Relaxed structures: SrZrAs2O8

In SrZrAs2O8, one As atom in 6 was replaced by Si, Ge or Sb. All runs used one cell of 36 atoms, in which the atoms and the lattice relaxed.

SrZrAs2O8 (C2/m), relaxed in r2SCAN+D3(BJ):
{"group": "C2/m", "cell": {"a": 8.347, "b": 5.597, "c": 7.559, "beta": 92.62}, "sites": [["As", "4i", 0.1296, 0.5, 0.2703], ["O", "4i", 0.2037, 0.5, 0.0717], ["O", "4i", 0.2415, 0, 0.5522], ["O", "8j", 0.0152, 0.2506, 0.2926], ["Sr", "2a", 0, 0, 0], ["Zr", "2c", 0, 0, 0.5]]}

Si substituting for As in SrZrAs2O8 (C2/m), 1 in 6, spin-polarized, relaxed in HSE06:
36
Lattice="-8.6593 0.0005 -0.0292 4.1924 -2.7894 7.555 -0.1378 5.5804 7.5411" pbc="T T T"
O -2.44 0.052 0.509
As -3.101 0.029 2.021
O -8.486 1.426 2.221
O -4.088 1.4 2.221
O -2.01 -0.019 3.284
Zr -0.005 -0.026 3.765
Zr -4.426 2.757 3.8
O -6.755 -0.011 4.238
O -2.447 2.778 4.255
O -4.743 -1.351 5.302
O -0.376 -1.389 5.347
O -4.787 1.391 5.339
O -0.318 1.426 5.268
Si -5.619 0.007 5.359
As -1.312 2.784 5.485
O 2.352 -0.036 6.938
O -1.932 2.689 7.01
Sr -4.416 -2.717 7.517
Sr -4.422 2.837 7.531
Sr -0.29 0.141 7.553
O -6.936 2.571 8.034
O -2.704 -0.035 8.058
As -3.318 0.012 9.587
As 1.062 2.741 9.568
O -4.216 4.222 9.743
O 0.159 4.178 9.698
O -4.25 1.414 9.771
O 0.026 1.422 9.821
O -2.189 -0.005 10.82
O 2.163 2.782 10.827
Zr -4.542 2.848 11.325
O -2.574 2.791 11.821
O -0.466 1.424 12.857
O 3.81 1.405 12.875
As -1.454 2.79 13.067
O -2.091 2.73 14.583

Si substituting for As in SrZrAs2O8 (C2/m), 1 in 6, spin-polarized, relaxed in PBEsol:
36
Lattice="-8.6111 0.0084 -0.0423 4.1833 -2.7839 7.4846 -0.1305 5.5855 7.473" pbc="T T T"
O -2.473 0.147 0.432
As -3.113 0.043 1.983
O -8.424 1.429 2.164
O -4.123 1.411 2.185
O -2.013 -0.008 3.251
Zr 0.002 0.003 3.749
Zr -4.408 2.76 3.785
O -2.401 2.797 4.14
O -6.728 -0.004 4.272
O -4.63 -1.341 5.191
O -0.359 -1.383 5.32
O -4.7 1.378 5.295
O -0.339 1.428 5.282
Si -5.563 -0.011 5.397
As -1.329 2.818 5.447
O 2.467 -0.096 6.98
O -2.016 2.831 6.962
Sr -4.433 -2.603 7.413
Sr -4.477 2.756 7.441
Sr -0.024 0.097 7.482
O -6.979 2.543 7.882
O -2.521 -0.033 7.972
As -3.227 0.022 9.474
As 1.013 2.76 9.467
O -4.204 1.421 9.618
O -4.2 4.211 9.567
O 0.128 4.221 9.588
O -0.026 1.43 9.735
O 2.165 2.805 10.699
O -2.201 -0.003 10.814
Zr -4.482 2.844 11.185
O -2.498 2.789 11.62
O -0.422 1.419 12.773
O 3.834 1.433 12.76
As -1.444 2.79 12.944
O -2.142 2.691 14.447

Si substituting for As in SrZrAs2O8 (C2/m), 1 in 6, spin-polarized, relaxed in r2SCAN:
36
Lattice="-8.5205 0.0037 0.0207 4.0828 -2.7911 7.5165 -0.181 5.5853 7.5294" pbc="T T T"
O -2.431 0.002 0.516
As -3.103 0.031 2.031
O -4.064 1.429 2.2
O 0.053 1.453 2.258
O -2.054 -0.033 3.336
Zr -0.026 -0.012 3.766
Zr -4.375 2.761 3.815
O -6.616 -0.018 4.226
O -2.374 2.762 4.209
O -4.62 -1.33 5.317
O -0.256 1.45 5.27
O -0.372 -1.362 5.381
Si -5.525 0.013 5.397
O -4.711 1.412 5.386
As -1.288 2.788 5.491
O 2.302 -0.071 6.903
O -1.932 2.633 7.007
Sr -4.36 -2.621 7.534
Sr -0.286 0.196 7.537
Sr -4.43 2.91 7.536
O -2.725 -0.141 8.064
O -6.94 2.523 8.053
As 0.926 2.747 9.544
As -3.358 0.01 9.586
O -4.249 1.448 9.729
O -4.291 4.244 9.744
O 0.062 4.212 9.651
O -0.137 1.447 9.807
O 2.012 2.768 10.823
O -2.275 -0.017 10.867
Zr -4.534 2.854 11.329
O -2.549 2.782 11.785
O -0.422 1.447 12.823
O 3.695 1.435 12.868
As -1.45 2.785 13.057
O -2.083 2.63 14.576

Si substituting for As in SrZrAs2O8 (C2/m), 1 in 6, spin-polarized, relaxed in r2SCAN+D3(BJ):
36
Lattice="-8.4098 0.0061 0.0499 4.0046 -2.7894 7.4704 -0.2061 5.5752 7.4962" pbc="T T T"
O -2.418 -0.035 0.517
As -3.095 0.03 2.03
O -4.035 1.443 2.181
O -0.009 1.457 2.246
O -2.071 -0.039 3.353
Zr -0.036 -0.009 3.75
Zr -4.331 2.759 3.81
O -6.505 -0.023 4.195
O -2.325 2.75 4.175
O -0.218 1.455 5.248
O -4.536 -1.322 5.325
O -0.361 -1.347 5.377
Si -5.445 0.017 5.393
O -4.647 1.423 5.395
As -1.262 2.781 5.473
O 2.251 -0.081 6.859
O -1.91 2.596 6.986
Sr -4.317 -2.607 7.521
Sr -0.318 0.21 7.503
Sr -4.399 2.932 7.517
O -2.746 -0.17 8.035
O 1.513 2.501 7.991
As 0.852 2.741 9.498
As -3.38 0.009 9.554
O 0.002 4.212 9.595
O -4.25 1.458 9.687
O -4.322 4.247 9.719
O -0.22 1.448 9.759
O 1.913 2.752 10.798
O -2.316 -0.024 10.85
Zr -4.517 2.854 11.298
O -2.526 2.771 11.723
O 3.623 1.441 12.819
O -0.405 1.452 12.764
As -1.443 2.779 13.006
O -2.074 2.597 14.524

Ge substituting for As in SrZrAs2O8 (C2/m), 1 in 6, spin-polarized, relaxed in HSE06:
36
Lattice="-8.6951 0.0059 -0.0318 4.214 -2.8058 7.5482 -0.1393 5.6113 7.5343" pbc="T T T"
O -2.519 0.164 0.503
As -3.141 0.04 2.031
O -8.458 1.41 2.149
O -4.18 1.36 2.282
O -2.016 0.017 3.26
Zr -0.012 -0.026 3.731
Zr -4.445 2.805 3.802
O -6.809 0.032 4.171
O -2.46 2.82 4.268
O -0.316 -1.436 5.268
O -0.415 1.352 5.32
O -4.757 -1.494 5.383
Ge -5.639 -0.001 5.418
O -4.711 1.463 5.367
As -1.296 2.791 5.47
O -1.872 2.957 7.009
O 2.266 0.031 7.09
Sr -0.368 -0.159 7.548
Sr -4.343 2.776 7.542
Sr -0.153 5.399 7.505
O -2.745 0.183 8.02
O -6.889 2.777 8.035
As -3.341 0.033 9.551
As 1.101 2.755 9.561
O 0.11 4.137 9.732
O -4.197 4.223 9.728
O -4.329 1.387 9.792
O 0.134 1.375 9.754
O -2.173 0.025 10.755
O 2.175 2.815 10.846
Zr -4.554 2.84 11.311
O -2.563 2.828 11.749
O 3.954 1.311 12.771
O -0.54 1.424 12.88
As -1.474 2.834 13.018
O -2.127 2.969 14.528

Ge substituting for As in SrZrAs2O8 (C2/m), 1 in 6, spin-polarized, relaxed in PBEsol:
36
Lattice="-8.6301 0.0044 -0.043 4.1921 -2.8076 7.4913 -0.1272 5.5931 7.4631" pbc="T T T"
O -2.539 0.239 0.426
As -3.146 0.046 1.982
O -8.383 1.37 2.074
O -4.218 1.353 2.237
O -2.01 0.02 3.218
Zr 0.003 -0.032 3.701
Zr -4.42 2.774 3.788
O -6.74 0.026 4.145
O -2.411 2.833 4.17
O -0.277 -1.445 5.242
O -4.693 -1.505 5.343
O -0.401 1.337 5.292
O -4.598 1.417 5.312
As -1.27 2.804 5.415
Ge -5.615 -0.012 5.465
O -1.86 3.026 6.96
O 2.282 0.074 7.124
Sr -0.188 5.414 7.422
Sr -0.235 -0.153 7.479
Sr -4.288 2.633 7.472
O -2.658 0.24 7.937
O -6.835 2.717 7.904
As -3.296 0.02 9.459
As 1.086 2.721 9.473
O 0.097 4.124 9.604
O -4.158 4.172 9.562
O 0.107 1.338 9.652
O -4.336 1.357 9.701
O -2.179 0.009 10.73
O 2.156 2.814 10.772
Zr -4.491 2.838 11.204
O -2.488 2.814 11.582
O -4.629 1.313 12.626
O -0.51 1.377 12.815
As -1.451 2.805 12.918
O -2.151 2.945 14.42

Ge substituting for As in SrZrAs2O8 (C2/m), 1 in 6, spin-polarized, relaxed in r2SCAN:
36
Lattice="-8.5716 0.0045 0.011 4.1168 -2.8091 7.5107 -0.1734 5.611 7.5151" pbc="T T T"
O -2.527 0.205 0.503
As -3.148 0.044 2.038
O -8.378 1.388 2.144
O -4.21 1.35 2.292
O -2.047 0.029 3.294
Zr -0.02 -0.034 3.718
Zr -4.41 2.794 3.825
O -6.674 0.036 4.151
O -2.401 2.826 4.232
O -0.256 -1.451 5.26
O -0.395 1.337 5.329
O -4.69 -1.511 5.42
O -4.611 1.444 5.389
Ge -5.566 -0.009 5.462
As -1.257 2.794 5.461
O -1.968 -2.601 6.992
O -1.835 3.001 7.001
O 2.22 0.053 7.079
Sr -0.376 -0.186 7.531
Sr -0.195 5.383 7.483
Sr -4.296 2.723 7.553
O -2.774 0.238 8.013
O -6.863 2.782 8.035
As -3.384 0.032 9.539
As 0.998 2.74 9.527
O 0.041 1.349 9.706
O -0.003 4.123 9.693
O -4.213 4.204 9.692
O -4.401 1.371 9.789
O -2.255 0.031 10.785
O 2.042 2.818 10.841
Zr -4.543 2.839 11.307
O -2.532 2.841 11.695
O -4.655 1.303 12.731
O -0.566 1.401 12.887
As -1.476 2.834 13

Ge substituting for As in SrZrAs2O8 (C2/m), 1 in 6, spin-polarized, relaxed in r2SCAN+D3(BJ):
36
Lattice="-8.458 0.0037 0.0427 4.0341 -2.802 7.4615 -0.1983 5.6077 7.4855" pbc="T T T"
O -2.504 0.209 0.514
As -3.137 0.045 2.044
O -8.304 1.377 2.148
O -4.202 1.348 2.288
O -2.067 0.039 3.326
Zr -0.031 -0.033 3.702
Zr -4.367 2.787 3.824
O -6.561 0.041 4.122
O -2.353 2.826 4.197
O -0.219 -1.45 5.245
O -0.377 1.329 5.323
O -4.624 -1.52 5.427
O -4.533 1.442 5.392
As -1.231 2.791 5.445
Ge -5.486 -0.012 5.46
O -1.939 -2.581 6.972
O 2.178 0.064 7.038
O -1.816 3.008 6.982
Sr -0.403 -0.188 7.497
Sr -4.27 2.725 7.54
Sr -0.208 5.357 7.454
O -2.793 0.256 7.982
O -6.835 2.817 8.022
As -3.409 0.036 9.503
As 0.916 2.744 9.481
O -0.022 1.341 9.648
O -0.095 4.116 9.659
O -4.217 4.198 9.659
O -4.429 1.371 9.754
O -2.3 0.04 10.767
O 1.942 2.821 10.809
Zr -4.524 2.837 11.276
O -2.507 2.849 11.633
O -4.592 1.3 12.698
O -0.576 1.397 12.846
As -1.47 2.838 12.952

Sb substituting for As in SrZrAs2O8 (C2/m), 1 in 6, relaxed in HSE06:
36
Lattice="-8.5993 -0.0031 0.0296 4.111 -2.8287 7.6072 -0.1855 5.6592 7.6216" pbc="T T T"
O -2.557 -0.222 0.603
As -3.182 -0.013 2.116
O -4.106 1.406 2.246
O -8.448 1.437 2.284
O -2.096 0.023 3.382
Zr -0.098 0.022 3.782
O -6.733 -0.001 4.185
O -2.386 2.81 4.231
O -0.375 -1.374 5.366
O -0.37 1.39 5.371
O -4.634 -1.585 5.509
O -4.635 1.572 5.452
As -1.309 2.797 5.509
Sb -5.645 -0.004 5.695
O -1.942 2.874 7.029
O 2.099 0.021 7.275
Sr -0.338 -0.01 7.628
Sr -4.426 3.192 7.633
Sr -0.077 5.338 7.626
O -2.781 -0.038 8.123
O -6.991 3.061 8.249
As -3.39 0.004 9.65
As 0.963 2.836 9.721
O 0.05 1.409 9.82
O -4.292 1.428 9.873
O -0.075 4.17 9.966
O -4.384 4.304 10.016
O -2.22 0.009 10.864
O 2.043 2.798 10.999
Zr -0.266 0.01 11.402
Zr -4.573 2.795 11.462
O -2.581 2.846 11.863
O 3.823 1.313 12.913
O -0.457 1.515 12.857
As -1.466 2.859 13.108
O -2.066 2.731 14.641

Sb substituting for As in SrZrAs2O8 (C2/m), 1 in 6, relaxed in PBEsol:
36
Lattice="-8.4727 -0.001 0.0746 4.0108 -2.8344 7.508 -0.2244 5.6707 7.5457" pbc="T T T"
As -3.167 -0.012 2.114
O -4.106 1.42 2.215
O -8.399 1.423 2.263
O -2.131 0.029 3.442
Zr -0.106 0.028 3.742
O -6.601 0.011 4.147
O -2.331 2.809 4.142
O -0.327 -1.364 5.34
O -0.338 1.378 5.352
O -4.546 -1.613 5.513
O -4.552 1.6 5.464
As -1.284 2.803 5.465
Sb -5.55 -0.007 5.708
O -1.924 2.912 6.995
O 2.057 0.022 7.255
Sr -0.384 -0.021 7.549
Sr -4.406 3.206 7.582
Sr -0.123 5.322 7.552
O -2.838 -0.031 7.981
O -2.736 5.434 8.146
O -6.961 3.098 8.179
As -3.451 0.011 9.524
As 0.857 2.839 9.613
O -0.057 1.394 9.691
O -4.35 1.457 9.747
O -0.198 4.181 9.862
O -4.432 4.31 9.92
O -2.289 0.014 10.769
O 1.907 2.801 10.934
Zr -0.332 0.001 11.29
Zr -4.566 2.805 11.367
O -2.559 2.861 11.699
O -0.456 1.508 12.744
O -4.697 1.312 12.839
As -1.472 2.869 12.989
O -2.082 2.732 14.533

Sb substituting for As in SrZrAs2O8 (C2/m), 1 in 6, relaxed in r2SCAN:
36
Lattice="-8.4576 0.0013 0.0971 3.9847 -2.8381 7.5342 -0.2453 5.6721 7.5817" pbc="T T T"
O -2.527 -0.223 0.631
As -3.182 -0.013 2.137
O -4.111 1.412 2.245
O -8.395 1.432 2.299
O -2.147 0.026 3.453
Zr -0.117 0.023 3.759
O -6.593 0.013 4.187
O -2.329 2.815 4.184
O -0.329 -1.38 5.354
O -0.346 1.385 5.368
O -4.549 -1.601 5.54
O -4.551 1.591 5.489
As -1.279 2.803 5.492
Sb -5.545 -0.004 5.74
O -1.914 2.903 7.016
O 2.057 0.023 7.263
Sr -0.408 -0.03 7.584
Sr -4.413 3.179 7.634
Sr -0.149 5.348 7.591
O -2.879 -0.025 8.05
O -6.978 3.088 8.256
As -3.483 0.009 9.588
O -0.085 1.402 9.742
As 0.82 2.84 9.657
O -4.377 1.444 9.814
O -0.224 4.175 9.906
O -4.451 4.313 9.979
O -2.326 0.014 10.823
O 1.864 2.803 10.972
Zr -0.359 0.004 11.344
Zr -4.588 2.804 11.435
O -2.576 2.859 11.772
O -0.494 1.508 12.812
O -4.718 1.307 12.913
As -1.493 2.868 13.053
O -2.103 2.756 14.589

Sb substituting for As in SrZrAs2O8 (C2/m), 1 in 6, relaxed in r2SCAN+D3(BJ):
36
Lattice="-8.3428 0.0034 0.1295 3.9016 -2.8373 7.4685 -0.2731 5.6669 7.5316" pbc="T T T"
O -2.501 -0.223 0.638
As -3.168 -0.012 2.138
O -4.095 1.413 2.235
O 0.014 1.421 2.163
O -2.161 0.028 3.476
Zr -0.122 0.022 3.73
O -2.286 2.811 4.142
O -6.481 0.02 4.171
O -0.296 -1.38 5.324
O -0.321 1.381 5.341
O -4.479 -1.604 5.533
O -4.483 1.598 5.487
As -1.252 2.799 5.463
Sb -5.462 -0.003 5.744
O -1.887 2.897 6.987
O 2.024 0.02 7.234
Sr -0.445 -0.038 7.53
Sr -0.178 5.346 7.544
Sr -4.377 3.163 7.606
O -2.922 -0.013 7.975
O -6.933 3.088 8.22
As -3.519 0.012 9.517
As 0.743 2.834 9.583
O -4.404 1.449 9.749
O -0.157 1.396 9.664
O -0.297 4.171 9.83
O -4.462 4.308 9.921
O -2.372 0.014 10.759
O 1.762 2.8 10.917
Zr -0.405 0.001 11.271
Zr -4.572 2.804 11.378
O -2.555 2.857 11.679
O -0.508 1.498 12.745
O -4.663 1.306 12.853
As -1.492 2.867 12.976
O -2.109 2.777 14.511
